Relaxed crystal structures

BaFeO3 (I4/mcm), relaxed in r2SCAN+U:
{"group": "I4/mcm", "cell": {"a": 5.617, "c": 7.902}, "sites": [["Ba", "4a", 0, 0, 0.25], ["Fe", "4d", 0, 0.5, 0], ["O", "4b", 0, 0.5, 0.25], ["O", "8h", 0.2408, 0.7408, 0]]}
